Relaxed structures from a DFT study of an ordered monolayer of the thiol C6H5F9S (R-SH → RS* + H*, R = 1H,1H,2H,2H-perfluorohexyl, H* on a surface anion) on bare α-Al2O3(0001)

They can include metastable forms, forms that only their symmetry keeps from distorting, and reference structures, such as a clean host or a free molecule. Many lattices were held, and may come from another functional. Learned potentials proposed many of the starting structures, and made any amorphous part.

A slab (40 Al, 12 C, 18 F, 10 H, 60 O and 2 S atoms), relaxed in rev-vdW-DF2 with the first 25 atoms held:
142
Lattice="-9.881 7.7793 0 -2.6948 -7.7793 0 0 0 36" pbc="T T F"
Al -2.694 -7.779 1
Al -3.592 -3.111 1
Al -8.084 -1.556 1
Al -4.49 1.556 1
Al -8.982 3.112 1
O -5.887 -5.154 1.137
O -3.316 -4.77 1.137
O -7.807 -3.214 1.137
O -5.167 -2.522 1.137
O -2.294 -2.043 1.137
O -9.658 -0.966 1.137
O -6.786 -0.487 1.137
O -4.214 -0.102 1.137
O -1.574 0.59 1.137
O -11.277 1.069 1.137
O -8.705 1.453 1.137
O -6.065 2.146 1.137
O -10.557 3.702 1.137
O -7.684 4.181 1.137
O -9.604 6.121 1.137
Al -1.796 -5.186 2.002
Al -6.287 -3.63 2.002
Al -2.694 -0.518 2.002
Al -7.185 1.038 2.002
Al -8.084 5.705 2.002
Al -4.489 -5.704 2.299
Al -5.392 -1.036 2.3
Al -9.88 0.52 2.3
Al -6.289 3.631 2.302
Al -10.774 5.186 2.304
O -2.914 -6.157 3.306
O -4.889 -4.109 3.3
O -2.084 -3.729 3.304
O -6.567 -2.18 3.307
O -3.812 -1.493 3.307
O -1.297 -0.995 3.295
O -11.055 -0.618 3.301
O -8.301 0.062 3.299
O -5.779 0.551 3.297
O -2.98 0.931 3.301
O -10.277 2.118 3.295
O -7.467 2.487 3.293
O -4.706 3.18 3.301
O -9.199 4.735 3.297
O -6.684 5.231 3.295
Al -3.6 -3.116 4.185
Al -8.089 -1.556 4.187
Al -12.563 -0.005 4.192
Al -4.491 1.555 4.191
Al -8.978 3.112 4.194
Al -6.296 -3.617 4.643
Al -2.697 -0.527 4.601
Al -7.192 1.028 4.626
Al -11.66 2.599 4.631
Al -8.085 5.717 4.648
O -3.328 -4.548 5.51
O -7.837 -2.991 5.504
O -4.981 -2.647 5.549
O -2.466 -2.124 5.53
O -9.472 -1.079 5.548
O -6.957 -0.596 5.499
O -4.185 0.095 5.547
O -1.402 0.473 5.506
O -11.456 0.979 5.514
O -8.696 1.667 5.503
O -5.866 2.025 5.476
O -3.365 2.528 5.501
O -10.37 3.608 5.504
O -7.846 4.082 5.489
O -9.609 6.351 5.495
Al -4.488 -5.735 6.393
Al -6.285 3.591 6.404
Al -5.409 -1.034 6.543
Al -9.86 0.527 6.545
Al -10.74 5.195 6.525
Al -3.563 -3.079 6.771
Al -8.07 -1.516 6.775
Al -12.539 0.022 6.795
Al -4.501 1.592 6.811
Al -8.956 3.145 6.795
O -7.422 2.731 7.649
O -4.9 3.156 7.621
O -9.354 4.673 7.646
O -3.095 -6.179 7.659
O -2.081 -3.531 7.679
O -6.582 -2.006 7.663
O -4.002 -1.593 7.719
O -1.103 -1.072 7.698
O -11.046 -0.4 7.687
O -8.441 -0.011 7.702
O -5.623 0.471 7.686
O -2.952 1.197 7.681
O -10.057 2.018 7.68
O -4.747 -4.197 7.769
Al -2.703 -0.491 7.769
O -6.579 5.168 7.796
Al -11.615 2.606 8.026
Al -7.178 1.093 8.091
Al -6.391 -3.594 8.332
Al -8.252 5.79 8.382
H -4.349 -4.716 8.505
H -6.183 4.704 8.57
H -6.888 -1.058 9.544
H -2.804 -7.621 9.826
F -11.561 2.556 9.993
F -7.118 1.292 10.071
H -10.171 0.313 10.179
S -6.465 -3.746 10.549
H -4.822 -1.928 10.535
C -6.794 -1.022 10.643
S -8.14 5.78 10.624
F -3.778 -5.503 10.751
C -12.25 0.376 10.817
F -5.085 0.659 10.806
C -10.828 -0.185 10.91
C -2.504 -5.918 10.998
C -5.787 -2.109 11.031
C -6.394 0.378 11.004
H -7.791 -1.234 11.064
F -2.462 -3.096 11.454
H -0.326 -0.095 11.573
H -10.415 -0.033 11.916
F -6.624 3.166 11.946
H -5.621 -2.15 12.116
C -2.023 -5.286 12.339
C -6.826 0.847 12.427
F -10.539 2.491 12.364
F -8.194 0.822 12.478
C -2.533 -3.829 12.609
C -6.333 2.246 12.904
F -3.833 -3.891 13.014
F -4.982 2.182 13.095
F -2.478 -6.091 13.35
F -6.347 -0.095 13.3
F -10.382 5.058 13.273
C -1.735 -3.049 13.703
F -2.404 -1.906 13.99
F -8.282 3 14.105
C -6.962 2.755 14.242
F -6.347 3.908 14.592
F -1.635 -3.791 14.83
F -6.787 1.851 15.234
